Relaxed structures: AlSb/Hg0.0625Zn0.8125Cd0.125Te on AlSb(110)

Each layer is strained to the substrate's lattice, and an alloy is one quasirandom cell.

Bulk Hg0.0625Zn0.8125Cd0.125Te, strained in its (110) plane (2 Cd, 1 Hg, 16 Te and 13 Zn atoms), relaxed in r2SCAN+rVV10:
32
Lattice="8.7186 0 0 0 12.33 0 0 0 8.7256" pbc="T T T"
Te 2.278 4.533 1.089
Cd 0.026 6.191 1.099
Zn 4.334 6.191 1.111
Te 2.277 10.667 1.096
Te 6.433 10.696 1.091
Hg 0.009 12.305 1.117
Zn 4.337 12.301 1.118
Te 6.44 4.624 1.194
Te 4.358 1.513 3.288
Zn 2.216 3.083 3.306
Zn 6.501 3.077 3.315
Te 4.346 7.71 3.285
Zn 2.211 9.248 3.305
Zn 6.501 9.256 3.309
Te 8.718 1.634 3.378
Te 0.005 7.822 3.362
Te 6.535 4.742 5.358
Zn 0.027 6.197 5.431
Zn 4.34 6.193 5.439
Te 2.193 10.784 5.439
Zn 0.021 12.3 5.429
Zn 4.345 12.303 5.436
Te 2.195 4.651 5.451
Te 6.53 10.815 5.454
Te 0.101 1.546 7.528
Te 0 7.795 7.534
Te 4.263 1.422 7.632
Zn 2.223 3.087 7.598
Cd 6.501 3.085 7.601
Te 4.36 7.679 7.626
Zn 2.214 9.239 7.594
Zn 6.504 9.248 7.598

A superlattice of the two layers (32 Al, 4 Cd, 2 Hg, 32 Sb, 32 Te and 26 Zn atoms), relaxed in r2SCAN:
128
Lattice="8.7186 0 0 0 12.33 0 0 0 34.8884" pbc="T T T"
Sb 2.18 4.665 1.045
Sb 6.539 10.821 1.047
Al 0.024 6.221 1.138
Al 4.336 6.221 1.126
Sb 2.18 10.787 1.078
Al 0.016 12.32 1.13
Al 4.344 12.322 1.117
Sb 6.54 4.76 1.18
Sb 0.001 1.625 3.24
Sb 4.359 1.622 3.236
Al 2.182 3.171 3.25
Al 6.538 3.17 3.295
Sb 0.008 7.806 3.275
Sb 4.352 7.802 3.27
Al 2.182 9.342 3.3
Al 6.538 9.338 3.257
Al 4.364 0.091 5.43
Al 8.716 0.091 5.428
Sb 2.181 4.699 5.441
Al -0.001 6.239 5.436
Al 4.362 6.239 5.436
Sb 6.539 10.874 5.443
Sb 6.539 4.697 5.477
Sb 2.181 10.89 5.465
Sb 0 1.63 7.607
Sb 4.361 1.625 7.617
Al 2.182 3.165 7.626
Sb 0.002 7.792 7.606
Sb 4.359 7.788 7.613
Al 2.182 9.333 7.631
Al 6.538 9.331 7.622
Al 6.538 3.165 7.651
Al 0.001 0.08 9.773
Al 4.36 0.082 9.794
Sb 2.18 4.709 9.806
Sb 6.54 4.714 9.818
Al 0.002 6.251 9.78
Al 4.359 6.252 9.795
Sb 2.18 10.872 9.811
Sb 6.54 10.871 9.806
Sb 0.001 1.62 11.946
Sb 4.36 1.635 11.966
Al 2.177 3.169 11.989
Al 6.544 3.168 11.99
Sb 0.001 7.786 11.955
Sb 4.36 7.805 11.965
Al 2.175 9.333 11.991
Al 6.545 9.334 11.991
Al 0.001 0.071 14.114
Al 4.359 0.094 14.137
Al 0.001 6.26 14.139
Al 4.359 6.27 14.139
Sb 2.191 4.724 14.169
Sb 6.529 4.727 14.16
Sb 2.192 10.877 14.173
Sb 6.527 10.877 14.178
Sb 0 1.714 16.194
Al 2.242 3.122 16.304
Al 6.476 3.121 16.283
Sb 0.001 7.836 16.266
Al 2.22 9.277 16.309
Al 6.5 9.278 16.318
Sb 4.36 1.528 16.37
Sb 4.36 7.705 16.372
Hg 8.715 0.103 18.358
Cd 0.002 6.174 18.443
Zn 4.36 6.164 18.481
Zn 4.363 12.326 18.489
Te 2.272 4.497 18.589
Te 6.449 4.497 18.553
Te 2.258 10.694 18.562
Te 6.461 10.682 18.585
Te 4.36 1.427 20.748
Zn 6.514 2.967 20.728
Te 4.353 7.615 20.717
Zn 2.209 9.152 20.719
Te 0.001 1.518 20.825
Zn 2.206 2.968 20.778
Te 0.008 7.713 20.793
Zn 6.511 9.152 20.764
Te 6.535 4.659 22.756
Te 2.194 4.565 22.9
Zn 0.028 6.115 22.879
Zn 4.339 6.113 22.88
Te 2.196 10.68 22.87
Te 6.529 10.717 22.901
Zn 0.022 12.198 22.88
Zn 4.344 12.209 22.885
Te 0.097 1.443 24.983
Zn 2.218 2.987 25.036
Cd 6.502 3.001 25.007
Te -0.001 7.696 24.996
Zn 2.213 9.146 25.033
Zn 6.505 9.152 25.04
Te 4.266 1.329 25.08
Te 4.359 7.584 25.078
Te 2.275 4.435 27.255
Te 6.441 4.523 27.348
Cd 0.025 6.099 27.3
Zn 4.334 6.092 27.288
Te 2.273 10.576 27.264
Te 6.432 10.6 27.261
Hg 0.002 12.222 27.321
Zn 4.337 12.208 27.296
Te 4.356 1.415 29.467
Zn 2.216 2.99 29.47
Zn 6.496 2.988 29.479
Te 4.343 7.606 29.467
Zn 2.211 9.154 29.471
Zn 6.498 9.156 29.472
Te 8.715 1.546 29.587
Te 0.004 7.726 29.575
Te 6.532 4.63 31.539
Te 2.185 4.549 31.617
Zn 0.02 6.087 31.638
Zn 4.338 6.087 31.628
Te 2.184 10.685 31.612
Te 6.531 10.712 31.614
Zn 0.014 12.196 31.627
Zn 4.342 12.2 31.618
Te 0.093 1.422 33.78
Te 4.266 1.434 33.762
Zn 2.176 3.096 33.85
Te 4.359 7.685 33.768
Te 8.717 7.676 33.784
Zn 6.54 9.26 33.848
Cd 6.543 3.099 33.892
Zn 2.176 9.251 33.859
